Relaxed structures: F-43m ScNiSb(110) on F-43m AlSb(110)

1 cell of ScNiSb(110) on 1 of AlSb(110), with [1-10] along [1-10]; the film is strained by +1.6% and +1.6% in the plane and −1.0% along its normal. The learned potential PET-MAD placed the film on the substrate, for up to three pairs of terminations. DFT then relaxed up to 6 Å on each side of the interface, with the rest of the substrate held and the rest of the film rigid, and the same atoms of each slab alone.

The interface (11 Al, 11 Ni, 22 Sb and 11 Sc atoms), relaxed in r2SCAN+rVV10:
55
Lattice="4.3594 0 0 0 6.1652 0 0 0 60.48" pbc="T T F"
Sb 2.175 1.735 7.491
Al 4.353 0.486 8.301
Al 2.182 3.056 9.818
Sb 0.002 4.606 9.957
Al 4.359 0.02 12.116
Sb 2.181 1.57 12.071
Al 2.18 3.083 14.274
Sb 0 4.624 14.274
Al 0 0 16.453
Sb 2.18 1.541 16.453
Al 2.18 3.083 18.633
Sb 0 4.624 18.633
Al 0 0 20.813
Sb 2.18 1.541 20.813
Al 2.18 3.083 22.992
Sb 0 4.624 22.992
Al 0.005 0.016 25.146
Sb 2.185 1.547 25.173
Sb 0.01 4.598 27.284
Al 2.19 3.064 27.37
Al 0.015 6.103 29.433
Sb 2.195 1.654 29.617
Sb 0.018 4.658 31.71
Sc 0.017 1.661 31.78
Ni 2.197 3.127 31.767
Ni 0.019 0.09 33.83
Sc 2.198 4.705 33.814
Sb 2.198 1.605 33.854
Sb 0.019 4.696 35.949
Sc 0.019 1.631 35.958
Ni 2.199 3.161 35.952
Ni 0.02 0.083 38.072
Sb 2.199 1.611 38.072
Sc 2.199 4.705 38.072
Sc 0.019 1.623 40.195
Ni 2.2 3.165 40.196
Sb 0.019 4.694 40.195
Ni 0.02 0.083 42.319
Sb 2.199 1.611 42.319
Sc 2.199 4.705 42.319
Sc 0.019 1.623 44.442
Ni 2.2 3.165 44.442
Sb 0.019 4.694 44.442
Ni 0.02 0.083 46.565
Sb 2.199 1.611 46.565
Sc 2.199 4.705 46.565
Sc 0.021 1.629 48.669
Ni 2.201 3.167 48.666
Sb 0.019 4.697 48.67
Ni 0.021 0.093 50.77
Sb 2.198 1.606 50.783
Sc 2.203 4.718 50.811
Ni 2.203 3.261 52.739
Sc 0.02 1.672 52.827
Sb 0.021 4.711 53.033

The strained slab of F-43m ScNiSb(110) alone (11 Ni, 11 Sb and 11 Sc atoms), relaxed in r2SCAN+rVV10:
33
Lattice="4.3594 0 0 0 6.1652 0 0 0 34.56" pbc="T T F"
Sb 0.023 4.736 6.572
Sc 0.022 1.685 6.764
Ni 2.202 3.219 6.871
Ni 0.023 0.132 8.81
Sb 2.202 1.592 8.804
Sc 2.202 4.712 8.775
Sc 0.023 1.636 10.919
Ni 2.202 3.154 10.925
Sb 0.023 4.696 10.912
Ni 0.024 0.078 13.035
Sb 2.202 1.606 13.034
Sc 2.202 4.701 13.034
Sc 0.022 1.618 15.158
Ni 2.203 3.161 15.158
Sb 0.022 4.689 15.158
Ni 0.024 0.078 17.281
Sb 2.202 1.606 17.281
Sc 2.202 4.701 17.281
Sc 0.022 1.618 19.404
Ni 2.203 3.161 19.404
Sb 0.022 4.689 19.404
Ni 0.024 0.078 21.528
Sb 2.202 1.606 21.527
Sc 2.202 4.701 21.527
Sc 0.024 1.624 23.631
Ni 2.204 3.163 23.628
Sb 0.022 4.692 23.632
Ni 0.025 0.088 25.732
Sb 2.202 1.601 25.745
Sc 2.206 4.714 25.774
Ni 2.206 3.257 27.702
Sc 0.023 1.668 27.789
Sb 0.024 4.707 27.995
